Relaxed point defects in Bi4Te3Se3 (R3m)

Each is one defect in a periodic cell, named by the atoms that it adds and removes. Nearby atoms may have rearranged, and its site needn't be the most stable one. Unless it was free, the lattice is the bulk crystal's, which may come from another functional.

Ru in place of one Bi atom (Bi27RuSe21Te21, charge -3), loosely relaxed in r2SCAN+rVV10:
70
Lattice="-8.5274 -7.3849 0 2.1319 -11.0774 0 0 -2.4616 20.3108" pbc="T T T"
Bi -4.267 -14.769 0.123
Bi -6.415 -11.073 0.129
Bi -2.14 -11.062 0.127
Bi 2.12 -11.068 0.134
Bi -4.284 -7.374 0.122
Bi -0.01 -7.382 0.128
Bi -2.132 -3.679 0.116
Te -6.419 -13.563 1.914
Te -2.126 -13.505 1.906
Te -4.318 -9.817 1.907
Te -0.016 -9.833 1.911
Te -6.428 -6.139 1.919
Te -2.154 -6.135 1.895
Te -0.029 -2.44 1.912
Se -4.249 -12.314 4.703
Se -2.139 -8.665 4.729
Se -4.256 -4.882 4.747
Se 0.041 -4.921 4.742
Se -6.412 -16.462 5.001
Se 0.367 -12.111 5.015
Se -6.721 -8.408 5.013
Bi -4.317 -14.844 6.175
Bi -2.067 -11.109 6.198
Bi -6.397 -11.009 6.182
Bi 0.034 -7.477 6.183
Bi -4.332 -7.378 6.2
Bi -2.075 -3.612 6.206
Ru -6.393 -18.476 6.468
Se -4.514 -17.408 7.886
Se 0.21 -10.003 7.899
Se 0.033 -2.177 7.945
Se -2.168 -13.586 8.069
Se -6.416 -13.509 8.061
Se -4.235 -9.828 8.089
Se -2.129 -6.181 8.077
Bi -6.364 -16.008 9.811
Bi -0.009 -12.294 9.848
Bi -0.007 -4.933 9.838
Bi -4.266 -12.298 9.885
Bi -6.395 -8.624 9.866
Bi -2.122 -8.604 9.907
Bi -4.251 -4.928 9.863
Te 0.034 -7.314 11.646
Te -6.433 -18.434 11.671
Te -4.278 -14.792 11.665
Te -6.441 -11.073 11.685
Te -2.151 -11.071 11.694
Te -4.228 -7.394 11.68
Te -2.211 -3.718 11.655
Te -4.263 -17.235 14.877
Te -6.384 -13.54 14.888
Te -2.125 -13.548 14.889
Te -4.265 -9.855 14.876
Te 0.007 -9.845 14.879
Te -2.126 -6.159 14.877
Te -0.011 -2.464 14.88
Bi -6.409 -15.999 16.686
Bi -2.146 -15.996 16.677
Bi -4.28 -12.3 16.688
Bi -0.018 -12.304 16.683
Bi -6.412 -8.612 16.675
Bi -2.148 -8.614 16.672
Bi -0.013 -4.921 16.668
Se -6.393 -18.45 18.538
Se -4.273 -14.762 18.54
Se -0.019 -14.756 18.534
Se -6.405 -11.087 18.539
Se -2.145 -11.06 18.532
Se -4.276 -7.383 18.529
Se -0.014 -7.385 18.527

Ru in place of one Bi atom (Bi27RuSe21Te21, charge +2, atomic moments summing to 2.4 μB), relaxed in HSE06:
70
Lattice="-8.5274 -7.3849 0 2.1319 -11.0774 0 0 -2.4616 20.3108" pbc="T T T"
Te -6.434 -13.496 1.712
Te -2.166 -13.496 1.724
Te -4.297 -9.806 1.712
Te -0.041 -9.801 1.727
Te -6.435 -6.112 1.717
Te -2.171 -6.109 1.722
Te -0.037 -2.414 1.724
Se -6.354 -16.037 4.837
Se -4.226 -12.343 4.894
Se 0.016 -12.309 4.868
Se -6.368 -8.678 4.861
Se -2.14 -8.655 4.868
Se -4.246 -4.992 4.874
Se 0.072 -4.959 4.878
Bi -6.402 -18.46 6.334
Bi -2.176 -11.17 6.31
Bi -6.409 -11.007 6.32
Bi -4.158 -7.446 6.317
Bi -2.102 -3.723 6.331
Bi -4.241 -14.858 6.362
Bi 0.06 -7.408 6.357
Se -2.108 -6.191 8.147
Se -2.102 -13.57 8.169
Se -4.241 -9.869 8.201
Se 0.023 -2.511 8.185
Se -4.526 -17.095 8.387
Se -6.393 -13.927 8.363
Se 0.312 -9.71 8.363
Ru -6.372 -16.048 9.827
Bi -4.257 -12.351 10.03
Bi 0.02 -12.316 10.022
Bi -2.093 -8.666 10.026
Bi -6.355 -8.628 10.044
Bi 0.047 -4.969 10.028
Bi -4.239 -4.949 10.045
Te -6.374 -18.148 11.491
Te -4.536 -14.963 11.485
Te 0.309 -7.594 11.498
Te -6.391 -11.098 11.776
Te -2.127 -11.131 11.779
Te -4.211 -7.405 11.789
Te -2.101 -3.698 11.781
Te -4.278 -17.213 14.802
Te -6.405 -13.531 14.803
Te -2.147 -13.52 14.803
Te -4.277 -9.826 14.808
Te -0.003 -9.826 14.804
Te -2.136 -6.141 14.799
Te -0.008 -2.428 14.811
Bi -6.417 -15.98 16.568
Bi -2.154 -15.974 16.561
Bi -4.29 -12.281 16.562
Bi -0.025 -12.279 16.569
Bi -6.42 -8.583 16.574
Bi -2.152 -8.589 16.57
Bi -0.021 -4.895 16.56
Se -6.416 -18.432 18.41
Se -4.283 -14.737 18.409
Se -0.018 -14.744 18.393
Se -2.162 -11.052 18.405
Se -6.424 -11.04 18.406
Se -4.275 -7.353 18.407
Se -0.022 -7.359 18.406
Bi -4.286 -17.189 20.282
Bi -6.428 -13.5 20.283
Bi -2.158 -13.508 20.281
Bi 2.099 -13.5 20.285
Bi -4.295 -9.806 20.278
Bi -0.035 -9.813 20.284
Bi -2.158 -6.118 20.287

Ru in place of one Bi atom (Bi27RuSe21Te21, charge +1, atomic moments summing to 1.7 μB), relaxed in HSE06:
70
Lattice="-8.5274 -7.3849 0 2.1319 -11.0774 0 0 -2.4616 20.3108" pbc="T T T"
Te -6.418 -13.509 1.737
Te -2.153 -13.514 1.745
Te -4.285 -9.821 1.745
Te -0.028 -9.815 1.746
Te -6.425 -6.133 1.738
Te -2.157 -6.124 1.742
Te -0.024 -2.437 1.746
Se -6.346 -16.036 4.826
Se -4.235 -12.324 4.886
Se -0.005 -12.301 4.866
Se -6.372 -8.669 4.868
Se -2.158 -8.65 4.861
Se -4.259 -4.98 4.876
Se 0.056 -4.934 4.865
Bi -6.415 -18.44 6.344
Bi -2.189 -11.151 6.306
Bi -6.414 -11.013 6.319
Bi -4.176 -7.439 6.31
Bi 0.056 -7.398 6.349
Bi -2.115 -3.707 6.319
Bi -4.259 -14.846 6.361
Se -2.1 -6.188 8.144
Se -2.122 -13.554 8.162
Se -4.264 -9.848 8.176
Se 0.009 -2.489 8.175
Se -4.534 -17.078 8.381
Se -6.415 -13.906 8.356
Se 0.309 -9.687 8.359
Ru -6.378 -16.025 9.852
Bi -4.278 -12.322 10.03
Bi 0.007 -12.3 10.013
Bi -6.363 -8.605 10.046
Bi -2.088 -8.647 10.028
Bi 0.032 -4.951 10.019
Bi -4.256 -4.935 10.044
Te -6.397 -18.143 11.471
Te -4.543 -14.936 11.462
Te 0.294 -7.563 11.494
Te -6.407 -11.081 11.783
Te -2.141 -11.12 11.778
Te -4.221 -7.388 11.79
Te -2.117 -3.684 11.778
Te -4.276 -17.228 14.821
Te -6.388 -13.543 14.839
Te -2.133 -13.536 14.838
Te -4.258 -9.843 14.844
Te 0.009 -9.841 14.834
Te -2.122 -6.151 14.827
Te 0.008 -2.448 14.836
Bi -6.406 -15.989 16.601
Bi -2.145 -15.989 16.584
Bi -4.277 -12.298 16.603
Bi -0.014 -12.293 16.596
Bi -6.407 -8.599 16.602
Bi -2.138 -8.601 16.602
Bi -0.01 -4.905 16.591
Se -6.405 -18.451 18.436
Se -4.269 -14.757 18.433
Se -0.014 -14.76 18.421
Se -6.41 -11.052 18.431
Se -2.141 -11.062 18.433
Se -4.264 -7.375 18.434
Se -0.007 -7.365 18.435
Bi -4.272 -17.215 20.307
Bi -6.407 -13.519 20.305
Bi -2.146 -13.526 20.307
Bi 2.114 -13.524 20.304
Bi -4.275 -9.831 20.303
Bi -0.015 -9.83 20.304
Bi -2.141 -6.14 20.302

Ru in place of one Bi atom (Bi27RuSe21Te21, atomic moments summing to 0.9 μB), relaxed in HSE06:
70
Lattice="-8.5274 -7.3849 0 2.1319 -11.0774 0 0 -2.4616 20.3108" pbc="T T T"
Bi -6.394 -18.462 0.03
Bi -4.259 -14.768 0.037
Bi -6.392 -11.072 0.033
Bi -2.13 -11.077 0.032
Bi -4.262 -7.382 0.029
Bi 0.002 -7.384 0.036
Bi -2.127 -3.69 0.028
Te -6.401 -13.524 1.781
Te -2.14 -13.525 1.779
Te -4.276 -9.831 1.776
Te -0.013 -9.831 1.781
Te -6.409 -6.145 1.78
Te -2.145 -6.137 1.777
Te -0.011 -2.447 1.779
Se -6.366 -16.03 4.8
Se -4.246 -12.302 4.833
Se -0.021 -12.287 4.833
Se -6.38 -8.661 4.83
Se -2.174 -8.644 4.824
Se -4.258 -4.975 4.839
Se 0.046 -4.922 4.837
Bi -6.437 -18.424 6.331
Bi -4.264 -14.844 6.333
Bi -2.211 -11.131 6.261
Bi -6.406 -10.994 6.287
Bi -4.197 -7.44 6.276
Bi 0.043 -7.376 6.329
Bi -2.121 -3.696 6.285
Se -2.134 -13.55 8.121
Se -4.277 -9.842 8.124
Se -2.108 -6.176 8.095
Se 0 -2.473 8.129
Se -4.524 -17.069 8.308
Se -6.429 -13.877 8.277
Se 0.28 -9.687 8.304
Ru -6.394 -16 9.765
Bi -2.141 -15.985 9.993
Bi -4.282 -12.329 9.981
Bi 0.013 -12.28 9.978
Bi -6.385 -8.587 10.012
Bi -2.112 -8.628 9.987
Bi 0.012 -4.949 9.987
Te -6.403 -18.11 11.428
Te -4.554 -14.93 11.421
Te 0.271 -7.569 11.438
Te -6.418 -11.071 11.738
Te -2.156 -11.109 11.731
Te -4.241 -7.359 11.749
Te -2.132 -3.667 11.742
Te -4.248 -17.243 14.881
Te -6.376 -13.554 14.884
Te -2.126 -13.556 14.884
Te -4.246 -9.861 14.888
Te 0.017 -9.858 14.88
Te -2.107 -6.171 14.874
Te 0.018 -2.461 14.879
Bi -6.395 -16.001 16.643
Bi -2.129 -16.003 16.639
Bi -4.266 -12.31 16.649
Bi -0.003 -12.305 16.638
Bi -6.395 -8.609 16.645
Bi -2.127 -8.615 16.644
Bi 0.004 -4.92 16.634
Se -6.394 -18.462 18.481
Se -4.257 -14.774 18.48
Se 0.003 -14.766 18.476
Se -6.397 -11.074 18.482
Se -2.127 -11.074 18.482
Se -4.256 -7.385 18.481
Se 0.003 -7.379 18.477

Ru in place of one Bi atom (Bi27RuSe21Te21, charge -1), relaxed in HSE06:
70
Lattice="-8.5274 -7.3849 0 2.1319 -11.0774 0 0 -2.4616 20.3108" pbc="T T T"
Bi -6.394 -18.463 0.038
Bi -4.259 -14.767 0.042
Bi -6.391 -11.07 0.04
Bi -2.131 -11.076 0.041
Bi -4.263 -7.383 0.039
Bi 0.001 -7.384 0.044
Bi -2.127 -3.689 0.035
Te -6.402 -13.521 1.788
Te -2.141 -13.526 1.788
Te -4.275 -9.829 1.79
Te -0.014 -9.83 1.792
Te -6.408 -6.142 1.79
Te -2.145 -6.136 1.788
Te -0.011 -2.446 1.79
Se -6.371 -16.034 4.796
Se -4.245 -12.268 4.82
Se -0.03 -12.297 4.83
Se -6.379 -8.662 4.838
Se -2.182 -8.647 4.827
Se -4.249 -4.981 4.84
Se 0.06 -4.906 4.831
Bi -6.44 -18.428 6.343
Bi -4.27 -14.852 6.346
Bi -2.215 -11.115 6.267
Bi -6.392 -11.011 6.289
Bi -4.206 -7.447 6.294
Bi 0.061 -7.388 6.339
Bi -2.124 -3.701 6.281
Se -2.152 -13.57 8.096
Se -4.264 -9.838 8.101
Se -2.099 -6.179 8.083
Se 0 -2.446 8.108
Se -4.521 -17.054 8.279
Se -6.427 -13.882 8.281
Se 0.278 -9.668 8.298
Ru -6.397 -16.007 9.777
Bi -2.158 -15.976 9.986
Bi -4.28 -12.345 9.974
Bi 0.036 -12.284 9.976
Bi -6.412 -8.584 10.007
Bi -2.102 -8.63 9.978
Bi 0.012 -4.974 9.976
Te -6.407 -18.11 11.408
Te -4.567 -14.929 11.392
Te 0.28 -7.558 11.414
Te -6.423 -11.07 11.724
Te -2.144 -11.106 11.721
Te -4.251 -7.356 11.739
Te -2.134 -3.669 11.738
Te -4.249 -17.242 14.88
Te -6.377 -13.552 14.882
Te -2.125 -13.552 14.886
Te -4.248 -9.859 14.891
Te 0.016 -9.857 14.879
Te -2.108 -6.168 14.877
Te 0.017 -2.464 14.88
Bi -6.396 -16.001 16.644
Bi -2.131 -16.004 16.643
Bi -0.003 -12.304 16.643
Bi -6.398 -8.609 16.648
Bi -2.127 -8.615 16.648
Bi 0.003 -4.92 16.638
Bi -4.267 -12.311 16.651
Se -6.396 -18.46 18.485
Se -4.258 -14.773 18.486
Se 0.002 -14.765 18.485
Se -6.398 -11.071 18.49
Se -2.129 -11.075 18.489
Se -4.257 -7.382 18.487
Se 0.003 -7.377 18.483

Ru in place of one Bi atom (Bi27RuSe21Te21, charge -2, atomic moments summing to 0.6 μB), relaxed in HSE06:
70
Lattice="-8.5274 -7.3849 0 2.1319 -11.0774 0 0 -2.4616 20.3108" pbc="T T T"
Bi -6.394 -18.461 0.044
Bi -4.258 -14.764 0.047
Bi -6.389 -11.072 0.044
Bi -2.13 -11.075 0.043
Bi -4.262 -7.379 0.05
Bi -2.125 -3.689 0.036
Bi 0.003 -7.382 0.05
Te -6.4 -13.52 1.799
Te -2.142 -13.527 1.794
Te -4.276 -9.834 1.796
Te -0.015 -9.831 1.8
Te -6.409 -6.145 1.799
Te -2.139 -6.133 1.799
Te -0.011 -2.448 1.794
Se -6.369 -16.014 4.818
Se -4.228 -12.262 4.843
Se -0.02 -12.29 4.845
Se -2.185 -8.631 4.841
Se 0.055 -4.922 4.844
Se -6.387 -8.677 4.863
Se -4.256 -4.96 4.851
Bi -4.265 -14.83 6.346
Bi -2.187 -11.1 6.293
Bi -6.385 -11.041 6.319
Bi -4.23 -7.436 6.303
Bi 0.044 -7.391 6.333
Bi -2.124 -3.706 6.286
Bi -6.432 -18.44 6.354
Se -2.144 -13.557 8.106
Se -4.265 -9.841 8.095
Se -2.117 -6.182 8.088
Se 0.006 -2.445 8.112
Se -4.51 -17.067 8.271
Se -6.433 -13.879 8.282
Se 0.269 -9.688 8.29
Ru -6.4 -16.015 9.767
Bi -4.29 -12.356 9.945
Bi -2.157 -15.974 9.967
Bi 0.034 -12.271 9.96
Bi -6.412 -8.577 9.982
Bi -2.101 -8.627 9.96
Bi 0.015 -4.969 9.956
Te -6.396 -18.11 11.406
Te -4.574 -14.945 11.379
Te 0.28 -7.564 11.393
Te -6.429 -11.067 11.706
Te -2.155 -11.112 11.699
Te -4.241 -7.359 11.722
Te -2.143 -3.682 11.724
Te -4.249 -17.241 14.874
Te -6.374 -13.548 14.878
Te -2.124 -13.549 14.883
Te -4.248 -9.858 14.888
Te 0.014 -9.857 14.872
Te -2.106 -6.166 14.872
Te 0.016 -2.464 14.878
Bi -6.396 -16.002 16.637
Bi -2.131 -16.005 16.637
Bi -0.004 -12.303 16.643
Bi -6.398 -8.612 16.647
Bi -2.127 -8.615 16.646
Bi 0.003 -4.92 16.638
Bi -4.267 -12.311 16.651
Se -6.397 -18.459 18.485
Se -4.26 -14.778 18.487
Se 0.002 -14.764 18.485
Se -6.394 -11.066 18.491
Se -2.125 -11.071 18.49
Se -4.258 -7.383 18.488
Se 0.002 -7.379 18.485

Ti in place of one Bi atom (Bi27Se21Te21Ti, charge +1), relaxed in r2SCAN+rVV10:
70
Lattice="-8.5274 -7.3849 0 2.1319 -11.0774 0 0 -2.4616 20.3108" pbc="T T T"
Bi -6.395 -18.464 0.055
Bi -4.257 -14.772 0.059
Bi -6.397 -11.082 0.061
Bi -2.131 -11.073 0.061
Bi -4.266 -7.383 0.055
Bi 0.002 -7.392 0.053
Bi -2.127 -3.691 0.055
Te -6.406 -13.548 1.841
Te -2.131 -13.516 1.84
Te -4.293 -9.826 1.844
Te -0.008 -9.835 1.842
Te -6.414 -6.141 1.838
Te -2.143 -6.139 1.826
Te -0.011 -2.442 1.838
Se -2.17 -8.62 4.747
Se 0.021 -4.965 4.745
Se -4.23 -4.903 4.739
Se -4.255 -12.323 4.765
Se -6.38 -16.349 4.948
Se -6.682 -8.464 4.95
Se 0.281 -12.165 4.961
Bi -4.241 -14.81 6.242
Bi -6.43 -11.096 6.243
Bi -2.118 -11.063 6.248
Bi 0.001 -7.456 6.228
Bi -4.3 -7.345 6.242
Bi -2.075 -3.667 6.239
Ti -6.373 -18.476 6.335
Se -4.471 -17.356 7.979
Se 0.2 -9.96 7.986
Se -2.13 -6.175 8.045
Se 0.008 -2.231 7.98
Se -2.146 -13.572 8.078
Se -6.406 -13.525 8.064
Se -4.239 -9.857 8.088
Bi -6.388 -16.016 9.98
Bi -4.262 -12.313 9.955
Bi 0.005 -12.3 9.96
Bi -6.401 -8.616 9.975
Bi -2.147 -8.632 9.975
Bi -4.253 -4.915 9.987
Bi 0.028 -4.941 9.968
Te -6.413 -11.071 11.749
Te -2.141 -11.069 11.746
Te -4.256 -7.388 11.743
Te -0.014 -7.348 11.735
Te -2.151 -3.695 11.725
Te -6.419 -18.453 11.765
Te -4.27 -14.759 11.755
Te -4.248 -17.248 14.835
Te -6.38 -13.555 14.839
Te -2.12 -13.556 14.837
Te -4.249 -9.863 14.84
Te 0.015 -9.855 14.836
Te -2.114 -6.172 14.84
Te 0.014 -2.478 14.84
Bi -6.395 -16 16.634
Bi -2.132 -16.001 16.631
Bi -4.264 -12.309 16.634
Bi -0.002 -12.309 16.629
Bi -6.396 -8.614 16.632
Bi -2.133 -8.617 16.635
Bi 0.002 -4.927 16.632
Se -6.394 -18.459 18.477
Se -4.26 -14.772 18.481
Se -0.001 -14.767 18.479
Se -6.394 -11.079 18.48
Se -2.133 -11.076 18.476
Se -4.26 -7.384 18.479
Se 0.006 -7.386 18.477

Ti in place of one Bi atom (Bi27Se21Te21Ti, charge -1, atomic moments summing to 1.6 μB), loosely relaxed in r2SCAN+rVV10:
70
Lattice="-8.5274 -7.3849 0 2.1319 -11.0774 0 0 -2.4616 20.3108" pbc="T T T"
Bi -6.394 -18.465 0.075
Bi -4.256 -14.775 0.075
Bi -6.398 -11.081 0.078
Bi -2.131 -11.075 0.076
Bi -4.266 -7.384 0.071
Bi 0.002 -7.392 0.071
Bi -2.123 -3.688 0.072
Te -2.143 -6.139 1.848
Te -6.408 -13.545 1.862
Te -2.13 -13.515 1.86
Te -4.294 -9.828 1.862
Te -0.01 -9.836 1.861
Te -6.411 -6.143 1.86
Te -0.013 -2.441 1.862
Se -4.253 -12.327 4.765
Se -2.164 -8.633 4.752
Se -4.242 -4.9 4.762
Se 0.032 -4.936 4.765
Se -6.38 -16.325 4.938
Se -6.635 -8.468 4.893
Se 0.236 -12.19 4.954
Bi -4.261 -14.831 6.233
Bi -2.1 -11.096 6.232
Bi -6.408 -11.027 6.225
Bi 0.012 -7.459 6.219
Bi -4.313 -7.394 6.226
Bi -2.079 -3.647 6.227
Ti -6.379 -18.475 6.38
Se -4.437 -17.352 8.01
Se 0.144 -9.941 8.011
Se 0.014 -2.252 8.014
Se -2.152 -13.572 8.087
Se -6.41 -13.515 8.074
Se -4.249 -9.833 8.106
Se -2.115 -6.185 8.069
Bi -6.377 -16.013 9.904
Bi -4.267 -12.308 9.923
Bi -0.002 -12.294 9.927
Bi -2.131 -8.618 9.942
Bi -4.247 -4.915 9.925
Bi 0.013 -4.947 9.909
Bi -6.391 -8.618 9.953
Te -6.431 -18.442 11.73
Te -4.267 -14.772 11.704
Te -6.419 -11.081 11.722
Te -2.146 -11.067 11.72
Te -4.244 -7.383 11.712
Te 0.004 -7.339 11.694
Te -2.169 -3.704 11.691
Te -4.248 -17.251 14.848
Te -2.12 -13.557 14.847
Te -4.249 -9.865 14.846
Te 0.016 -9.858 14.848
Te -2.113 -6.171 14.849
Te 0.01 -2.479 14.845
Te -6.378 -13.556 14.853
Bi -6.395 -16.003 16.643
Bi -2.131 -16.002 16.639
Bi -4.265 -12.308 16.643
Bi -0.002 -12.312 16.636
Bi -6.395 -8.617 16.637
Bi -2.132 -8.619 16.639
Bi 0 -4.926 16.637
Se -6.391 -18.462 18.492
Se -4.261 -14.772 18.494
Se -0.002 -14.768 18.492
Se -6.394 -11.083 18.493
Se -2.131 -11.075 18.489
Se -4.262 -7.388 18.491
Se 0.002 -7.389 18.488

Ti in place of one Bi atom (Bi27Se21Te21Ti, atomic moments summing to 0.9 μB), loosely relaxed in r2SCAN+rVV10:
70
Lattice="-8.5274 -7.3849 0 2.1319 -11.0774 0 0 -2.4616 20.3108" pbc="T T T"
Bi -6.394 -18.463 0.062
Bi -4.257 -14.769 0.066
Bi -6.398 -11.08 0.07
Bi -2.135 -11.071 0.066
Bi -4.266 -7.383 0.059
Bi 0.004 -7.391 0.058
Bi -2.127 -3.685 0.058
Te -6.408 -13.539 1.836
Te -2.131 -13.517 1.835
Te -4.288 -9.826 1.841
Te -0.012 -9.834 1.837
Te -6.405 -6.139 1.831
Te -2.14 -6.138 1.832
Te -0.014 -2.445 1.833
Se -2.142 -8.642 4.74
Se -4.245 -4.909 4.744
Se 0.018 -4.939 4.747
Se -4.253 -12.33 4.756
Se -6.37 -16.285 4.934
Se 0.22 -12.216 4.948
Se -6.603 -8.497 4.903
Bi -4.265 -14.813 6.227
Bi -2.101 -11.089 6.221
Bi -6.42 -11.042 6.215
Bi -4.311 -7.382 6.221
Bi 0.011 -7.447 6.229
Bi -2.086 -3.648 6.221
Ti -6.377 -18.467 6.366
Se -4.41 -17.333 8.003
Se 0.147 -9.927 7.999
Se 0.01 -2.262 7.994
Se -2.142 -13.558 8.089
Se -6.405 -13.528 8.074
Se -4.256 -9.84 8.097
Se -2.114 -6.187 8.074
Bi -6.384 -16.015 9.933
Bi -4.26 -12.307 9.945
Bi 0.003 -12.289 9.943
Bi -2.139 -8.613 9.947
Bi 0.019 -4.943 9.942
Bi -6.397 -8.611 9.956
Bi -4.245 -4.917 9.955
Te -6.412 -18.443 11.743
Te -4.27 -14.769 11.72
Te -6.411 -11.068 11.729
Te -2.136 -11.066 11.729
Te -4.258 -7.378 11.723
Te 0.001 -7.349 11.711
Te -2.15 -3.687 11.702
Te -4.251 -17.25 14.847
Te -6.384 -13.553 14.847
Te -2.119 -13.548 14.85
Te -4.249 -9.864 14.847
Te 0.01 -9.851 14.849
Te -2.12 -6.167 14.848
Te 0.01 -2.473 14.847
Bi -6.397 -15.999 16.641
Bi -2.135 -15.998 16.638
Bi -4.267 -12.31 16.641
Bi -0.002 -12.304 16.634
Bi -6.395 -8.617 16.635
Bi -2.135 -8.614 16.64
Bi -0.002 -4.924 16.635
Se -6.389 -18.459 18.484
Se -4.263 -14.77 18.485
Se -0.004 -14.76 18.482
Se -6.395 -11.083 18.487
Se -2.133 -11.075 18.481
Se -4.264 -7.383 18.483
Se 0.004 -7.384 18.481

Ti in place of one Bi atom (Bi27Se21Te21Ti, charge +1), relaxed in HSE06:
70
Lattice="-8.5274 -7.3849 0 2.1319 -11.0774 0 0 -2.4616 20.3108" pbc="T T T"
Bi -6.395 -18.463 0.028
Bi -4.259 -14.773 0.028
Bi -6.397 -11.078 0.031
Bi -2.129 -11.073 0.029
Bi -4.267 -7.382 0.025
Bi 0.001 -7.391 0.023
Bi -2.128 -3.691 0.026
Te -6.409 -13.539 1.773
Te -2.139 -13.521 1.772
Te -4.284 -9.829 1.777
Te -0.009 -9.834 1.777
Te -6.41 -6.142 1.777
Te -2.144 -6.143 1.769
Te -0.013 -2.447 1.776
Se -4.254 -12.323 4.824
Se -2.168 -8.618 4.801
Se 0.019 -4.966 4.799
Se -4.23 -4.9 4.793
Se -6.38 -16.363 5.014
Se 0.291 -12.162 5.023
Se -6.688 -8.459 5.008
Bi -4.236 -14.809 6.268
Bi -6.437 -11.097 6.266
Bi -2.117 -11.058 6.272
Bi -0.001 -7.458 6.258
Bi -4.3 -7.337 6.268
Bi -2.072 -3.663 6.265
Ti -6.367 -18.479 6.382
Se -4.476 -17.359 7.983
Se 0.206 -9.967 7.987
Se 0.006 -2.224 7.983
Se -2.15 -13.571 8.087
Se -6.405 -13.522 8.073
Se -4.237 -9.856 8.097
Se -2.132 -6.177 8.051
Bi -6.388 -16.017 9.971
Bi -4.262 -12.31 9.951
Bi 0.002 -12.295 9.957
Bi -6.403 -8.616 9.967
Bi -2.152 -8.629 9.969
Bi 0.031 -4.951 9.967
Bi -4.247 -4.905 9.985
Te -6.417 -18.455 11.729
Te -4.274 -14.767 11.717
Te -6.417 -11.07 11.712
Te -2.139 -11.068 11.712
Te -4.254 -7.387 11.7
Te -0.009 -7.353 11.7
Te -2.145 -3.697 11.689
Te -4.247 -17.25 14.877
Te -6.382 -13.551 14.88
Te -2.119 -13.552 14.88
Te -4.248 -9.864 14.879
Te 0.015 -9.857 14.878
Te -2.119 -6.167 14.879
Te 0.013 -2.478 14.878
Bi -6.395 -16.002 16.645
Bi -2.134 -16 16.644
Bi -4.266 -12.31 16.647
Bi -0.001 -12.31 16.642
Bi -6.396 -8.617 16.641
Bi -2.133 -8.617 16.643
Bi -0.001 -4.928 16.643
Se -6.392 -18.461 18.47
Se -4.261 -14.772 18.471
Se -0.002 -14.766 18.471
Se -6.396 -11.081 18.472
Se -2.133 -11.075 18.467
Se -4.26 -7.386 18.468
Se 0.005 -7.387 18.466

Ti in place of one Bi atom (Bi27Se21Te21Ti, atomic moments summing to 0.9 μB), relaxed in HSE06:
70
Lattice="-8.5274 -7.3849 0 2.1319 -11.0774 0 0 -2.4616 20.3108" pbc="T T T"
Bi -6.395 -18.46 0.033
Bi -4.26 -14.772 0.033
Bi -6.397 -11.074 0.038
Bi -2.129 -11.073 0.033
Bi -4.266 -7.38 0.031
Bi 0.001 -7.388 0.03
Bi -2.127 -3.688 0.032
Te -6.408 -13.534 1.778
Te -2.14 -13.524 1.777
Te -4.277 -9.83 1.78
Te -0.009 -9.835 1.78
Te -6.41 -6.141 1.781
Te -2.144 -6.14 1.774
Te -0.012 -2.444 1.783
Se -4.252 -12.33 4.797
Se -2.141 -8.645 4.783
Se -4.249 -4.913 4.788
Se 0.018 -4.93 4.796
Se -6.584 -8.498 4.934
Se -6.376 -16.29 4.985
Se 0.209 -12.211 4.972
Bi -2.089 -11.093 6.241
Bi -6.416 -11.028 6.232
Bi -4.321 -7.389 6.245
Bi -2.093 -3.644 6.247
Bi -4.264 -14.815 6.251
Bi 0.007 -7.449 6.252
Ti -6.382 -18.462 6.433
Se -4.406 -17.331 8.009
Se 0.144 -9.93 8.007
Se 0.008 -2.25 7.994
Se -2.138 -13.555 8.104
Se -6.405 -13.539 8.085
Se -4.259 -9.841 8.113
Se -2.112 -6.184 8.092
Bi -6.382 -16.011 9.929
Bi -4.266 -12.308 9.939
Bi -6.393 -8.614 9.948
Bi -2.146 -8.609 9.937
Bi 0.024 -4.953 9.936
Bi -4.241 -4.909 9.948
Bi -0.007 -12.289 9.951
Te -6.417 -18.446 11.715
Te -4.267 -14.767 11.695
Te -6.413 -11.068 11.705
Te -2.147 -11.064 11.702
Te -4.245 -7.377 11.69
Te -0.002 -7.352 11.678
Te -2.143 -3.695 11.675
Te -4.248 -17.244 14.884
Te -2.122 -13.552 14.888
Te -6.383 -13.549 14.889
Te -4.25 -9.862 14.883
Te 0.016 -9.858 14.885
Te -2.119 -6.164 14.885
Te 0.012 -2.476 14.885
Bi -6.396 -15.999 16.65
Bi -2.133 -15.999 16.649
Bi -0.003 -12.309 16.645
Bi -6.396 -8.615 16.642
Bi -2.133 -8.617 16.645
Bi -0.002 -4.925 16.647
Bi -4.267 -12.308 16.652
Se -6.393 -18.46 18.476
Se -4.261 -14.769 18.476
Se 0 -14.765 18.477
Se -6.396 -11.078 18.478
Se -2.133 -11.073 18.474
Se -4.262 -7.385 18.474
Se 0.003 -7.385 18.473
